Relaxed structures: P6422 TaSi2(10-10) on I4/mmm CaO2(001)

2 cells of TaSi2(10-10) on 6 of CaO2(001), with [0001] along [100]; the film is strained by +3.0% and −0.1% in the plane and −0.2% along its normal. The learned potential PET-MAD placed the film on the substrate, for up to three pairs of terminations. DFT then relaxed up to 6 Å on each side of the interface, with the rest of the substrate held and the rest of the film rigid, and the same atoms of each slab alone.

The interface (36 Ca, 72 O, 36 Si and 18 Ta atoms), relaxed in r2SCAN+rVV10:
162
Lattice="6.5462 0 0 0 9.8194 0 0 0 44.8" pbc="T T F"
O 3.271 3.264 6.933
O 6.544 3.264 6.933
O 3.271 6.537 6.933
O 6.544 6.537 6.933
O 3.271 9.81 6.933
O 6.544 9.81 6.933
Ca 1.634 1.629 7.755
Ca 4.907 1.629 7.755
Ca 1.634 4.902 7.755
Ca 4.907 4.902 7.755
Ca 1.634 8.175 7.755
Ca 4.907 8.175 7.755
O 0 3.267 8.442
O 3.273 3.267 8.442
O 0 6.54 8.442
O 3.273 6.54 8.442
O 0 9.813 8.442
O 3.273 9.813 8.442
O 1.622 1.641 10.294
O 4.895 1.641 10.294
O 1.622 4.914 10.294
O 4.895 4.914 10.294
O 1.622 8.188 10.294
O 4.895 8.188 10.294
Ca 3.264 0.001 11.056
Ca 6.537 0.001 11.056
Ca 3.264 3.274 11.056
Ca 6.537 3.274 11.056
Ca 3.264 6.547 11.056
Ca 6.537 6.547 11.056
O 1.637 1.637 11.792
O 4.91 1.637 11.792
O 1.637 4.91 11.792
O 4.91 4.91 11.792
O 1.637 8.183 11.792
O 4.91 8.183 11.792
O 0 0 13.605
O 3.273 0 13.605
O 0 3.273 13.605
O 3.273 3.273 13.605
O 0 6.546 13.605
O 3.273 6.546 13.605
Ca 1.637 1.637 14.357
Ca 4.91 1.637 14.357
Ca 1.637 4.91 14.357
Ca 4.91 4.91 14.357
Ca 1.637 8.183 14.357
Ca 4.91 8.183 14.357
O 0 0 15.109
O 3.273 0 15.109
O 0 3.273 15.109
O 3.273 3.273 15.109
O 0 6.546 15.109
O 3.273 6.546 15.109
O 1.637 1.637 16.922
O 4.91 1.637 16.922
O 1.637 4.91 16.922
O 4.91 4.91 16.922
O 1.637 8.183 16.922
O 4.91 8.183 16.922
Ca 0 0 17.674
Ca 3.273 0 17.674
Ca 0 3.273 17.674
Ca 3.273 3.273 17.674
Ca 0 6.546 17.674
Ca 3.273 6.546 17.674
O 1.637 1.637 18.426
O 4.91 1.637 18.426
O 1.637 4.91 18.426
O 4.91 4.91 18.426
O 1.637 8.183 18.426
O 4.91 8.183 18.426
O 0 0 20.239
O 3.273 0 20.239
O 0 3.273 20.239
O 3.273 3.273 20.239
O 0 6.546 20.239
O 3.273 6.546 20.239
Ca 1.653 1.643 20.697
Ca 4.919 4.889 20.722
Ca 4.921 8.201 20.731
Ca 4.924 1.652 21.331
Ca 1.647 4.935 21.256
Ca 1.662 8.153 21.285
O 0.087 0.04 21.724
O 0.038 3.285 21.727
O 3.275 3.28 21.736
O 3.467 6.536 21.724
O 6.39 6.571 21.735
O 3.314 9.799 21.733
O 1.641 4.942 23.501
O 4.935 1.664 23.581
O 1.679 8.14 23.552
Ca 0.126 0.008 24.055
Ca 3.369 0.003 24.138
Ca 0.091 3.228 24.105
Ca 0.117 6.532 24.145
Ca 3.182 6.515 24.098
Ca 3.268 3.282 24.189
O 4.902 8.086 24.495
O 1.684 1.65 24.651
O 4.963 4.713 24.794
O 5.485 0.242 26.016
O 2.036 4.246 26.02
Si 5.222 8.469 26.121
O 2.068 9.477 26.092
Si 1.836 1.261 26.342
O 6.327 2.954 26.404
O 2.558 6.829 26.441
O 0.125 7.764 26.365
Si 5.167 4.214 26.451
Si 1.449 5.579 26.725
Si 3.716 2.402 27.267
Si 3.828 7.358 27.526
Ta 5.973 1.241 27.894
Ta 1.487 8.44 27.882
Ta 1.382 3.354 27.967
Ta 5.934 6.016 28.024
Si 3.696 4.748 28.796
Si 3.729 9.739 28.765
Si 1.507 0.979 29.35
Si 5.896 8.571 29.331
Si 5.854 3.641 29.414
Si 1.544 5.93 29.394
Ta 3.685 2.328 30.021
Ta 3.686 7.24 30.081
Si 5.884 1.058 30.659
Si 1.517 3.599 30.688
Si 5.873 5.933 30.687
Si 1.515 8.524 30.666
Si 3.692 4.766 31.346
Si 3.703 9.697 31.324
Ta 1.528 1.092 32.079
Ta 5.865 3.548 32.077
Ta 1.528 6.002 32.079
Ta 5.865 8.457 32.077
Si 3.697 2.321 32.828
Si 3.697 7.231 32.828
Si 5.885 1.161 33.472
Si 1.507 3.478 33.471
Si 5.885 6.07 33.472
Si 1.507 8.387 33.471
Ta 3.695 4.775 34.094
Ta 3.695 9.684 34.094
Si 1.516 1.129 34.808
Si 5.874 3.509 34.809
Si 1.516 6.038 34.808
Si 5.874 8.419 34.809
Si 3.695 2.318 35.332
Si 3.695 7.227 35.332
Ta 5.846 1.108 36.173
Ta 1.547 3.531 36.169
Ta 5.846 6.018 36.173
Ta 1.547 8.441 36.169
Si 3.695 4.771 37.018
Si 3.695 9.68 37.018
Si 1.467 1.199 37.586
Si 5.949 3.433 37.596
Si 1.467 6.109 37.586
Si 5.949 8.343 37.596
Ta 3.709 2.315 37.904
Ta 3.709 7.224 37.904

The strained slab of P6422 TaSi2(10-10) alone (36 Si and 18 Ta atoms), relaxed in r2SCAN+rVV10:
54
Lattice="6.5462 0 0 0 9.8194 0 0 0 25.6" pbc="T T F"
Si 1.783 0.945 7.235
Si 5.68 3.701 7.235
Si 1.783 5.855 7.235
Si 5.679 8.611 7.235
Si 3.731 2.324 7.717
Si 3.731 7.233 7.717
Ta 5.927 1.142 8.371
Ta 1.535 3.504 8.371
Ta 5.927 6.052 8.372
Ta 1.535 8.414 8.371
Si 3.73 4.779 9.063
Si 3.73 9.688 9.063
Si 1.564 1.027 9.776
Si 5.897 3.621 9.775
Si 1.564 5.936 9.776
Si 5.897 8.53 9.775
Ta 3.731 2.324 10.466
Ta 3.731 7.234 10.466
Si 5.904 1.034 11.058
Si 1.558 3.616 11.058
Si 5.904 5.943 11.058
Si 1.558 8.526 11.058
Si 3.731 4.78 11.719
Si 3.731 9.689 11.719
Ta 1.563 1.097 12.479
Ta 5.899 3.553 12.476
Ta 1.563 6.007 12.479
Ta 5.899 8.462 12.476
Si 3.732 2.326 13.227
Si 3.732 7.236 13.227
Si 5.919 1.166 13.871
Si 1.542 3.482 13.87
Si 5.919 6.075 13.871
Si 1.542 8.392 13.87
Ta 3.73 4.78 14.493
Ta 3.73 9.689 14.493
Si 1.55 1.134 15.208
Si 5.909 3.514 15.208
Si 1.55 6.043 15.208
Si 5.909 8.424 15.208
Si 3.73 2.323 15.731
Si 3.73 7.232 15.731
Ta 5.88 1.113 16.572
Ta 1.582 3.537 16.568
Ta 5.88 6.023 16.572
Ta 1.582 8.446 16.568
Si 3.73 4.776 17.417
Si 3.73 9.685 17.417
Si 1.502 1.204 17.985
Si 5.984 3.438 17.995
Si 1.502 6.114 17.985
Si 5.984 8.348 17.995
Ta 3.744 2.32 18.303
Ta 3.744 7.229 18.303
